Relaxed structures: F-43m AlSb(110) on P-4m2 InGaSb2(112) [zincblende (110)]

2 cells of AlSb(110) on 1 of InGaSb2(112), with [001] along [1-10]; the film is strained by +2.8% and +1.9% in the plane and −1.3% along its normal. The learned potential PET-MAD placed the film on the substrate, for up to three pairs of terminations. DFT then relaxed up to 6 Å on each side of the interface, with the rest of the substrate held and the rest of the film rigid, and the same atoms of each slab alone.

The interface (22 Al, 10 Ga, 10 In and 42 Sb atoms), relaxed in r2SCAN+rVV10:
84
Lattice="6.2857 0 0 0 8.9621 0 0 0 57.6" pbc="T T F"
Sb 1.496 8.559 6.638
Sb 1.278 4.318 6.789
In 2.678 1.993 7.481
Ga 2.702 6.405 7.544
In 0.081 8.692 9.113
Ga 0.04 4.2 9.162
Sb 4.767 6.367 9.167
Sb 4.758 2.045 9.323
Sb 1.571 4.149 11.376
Ga 3.143 1.987 11.453
In 3.143 6.468 11.453
Sb 1.571 8.787 11.531
Sb 4.714 1.944 13.616
In 0 4.263 13.693
Ga 0 8.745 13.693
Sb 4.714 6.583 13.771
In 3.143 2.059 15.934
Ga 3.143 6.54 15.934
Sb 1.571 8.702 15.856
Sb 1.571 4.378 16.011
Sb 4.714 6.498 18.096
Ga 0 4.336 18.174
In 0 8.817 18.174
Sb 4.714 2.174 18.251
Sb 1.571 4.294 20.337
Ga 3.143 2.132 20.414
In 3.143 6.613 20.414
Sb 1.571 8.932 20.491
Sb 4.708 2.068 22.57
Ga 6.278 8.868 22.641
In 6.283 4.385 22.65
Sb 4.717 6.707 22.729
Sb 1.56 8.808 24.794
In 3.147 2.164 24.899
Ga 3.135 6.656 24.881
Sb 1.574 4.495 24.958
Ga 0.002 4.473 27.113
Sb 4.639 6.591 27.091
In 0.008 8.871 27.13
Sb 4.77 2.275 27.177
Al 3.157 2.236 29.296
Sb 1.577 4.443 29.285
Al 3.144 6.638 29.301
Sb 1.718 8.917 29.359
Sb 4.771 2.2 31.431
Al 0.006 4.43 31.447
Sb 4.782 6.671 31.415
Al 0.02 8.917 31.431
Al 3.157 2.19 33.571
Sb 1.636 4.436 33.57
Al 3.164 6.677 33.56
Sb 1.627 8.914 33.575
Sb 4.765 2.19 35.711
Al 0.014 4.431 35.71
Sb 4.765 6.671 35.711
Al 0.014 8.912 35.71
Al 3.157 2.19 37.861
Sb 1.622 4.431 37.862
Al 3.157 6.671 37.861
Sb 1.622 8.912 37.862
Sb 4.765 2.19 40.013
Al 0.014 4.431 40.012
Sb 4.765 6.671 40.013
Al 0.014 8.912 40.012
Al 3.157 2.19 42.163
Sb 1.622 4.431 42.164
Al 3.157 6.671 42.163
Sb 1.622 8.912 42.164
Sb 4.765 2.19 44.315
Al 0.014 4.431 44.315
Sb 4.765 6.671 44.315
Al 0.014 8.912 44.315
Al 3.149 2.2 46.458
Sb 1.603 4.441 46.477
Al 3.149 6.681 46.458
Sb 1.603 8.922 46.477
Sb 4.808 2.206 48.593
Sb 4.808 6.687 48.593
Al 0.05 4.447 48.694
Al 0.05 8.928 48.694
Al 2.709 2.21 50.198
Al 2.709 6.691 50.198
Sb 1.474 4.449 50.962
Sb 1.474 8.93 50.962

The strained slab of F-43m AlSb(110) alone (22 Al and 22 Sb atoms), relaxed in r2SCAN+rVV10:
44
Lattice="6.2857 0 0 0 8.9621 0 0 0 35.84" pbc="T T F"
Sb 1.459 4.433 6.952
Sb 1.459 8.914 6.952
Al 2.704 2.192 7.721
Al 2.703 6.673 7.721
Al 0.053 4.433 9.238
Al 0.053 8.914 9.238
Sb 4.802 2.193 9.329
Sb 4.802 6.674 9.329
Sb 1.605 4.433 11.45
Sb 1.605 8.914 11.45
Al 3.154 2.192 11.475
Al 3.153 6.673 11.475
Sb 4.765 2.19 13.614
Al 0.014 4.431 13.613
Sb 4.765 6.671 13.614
Al 0.014 8.912 13.613
Al 3.157 2.19 15.764
Sb 1.622 4.431 15.765
Al 3.157 6.671 15.764
Sb 1.622 8.912 15.765
Sb 4.765 2.19 17.916
Al 0.014 4.431 17.915
Sb 4.765 6.671 17.916
Al 0.014 8.912 17.915
Al 3.157 2.19 20.067
Sb 1.622 4.431 20.067
Al 3.157 6.671 20.067
Sb 1.622 8.912 20.067
Sb 4.765 2.19 22.218
Al 0.014 4.431 22.218
Sb 4.765 6.671 22.218
Al 0.014 8.912 22.218
Al 3.149 2.2 24.361
Sb 1.603 4.441 24.38
Al 3.149 6.681 24.361
Sb 1.603 8.922 24.38
Sb 4.808 2.206 26.497
Sb 4.808 6.687 26.497
Al 0.05 4.447 26.597
Al 0.05 8.928 26.597
Al 2.709 2.21 28.101
Al 2.709 6.691 28.101
Sb 1.474 4.449 28.865
Sb 1.474 8.93 28.865
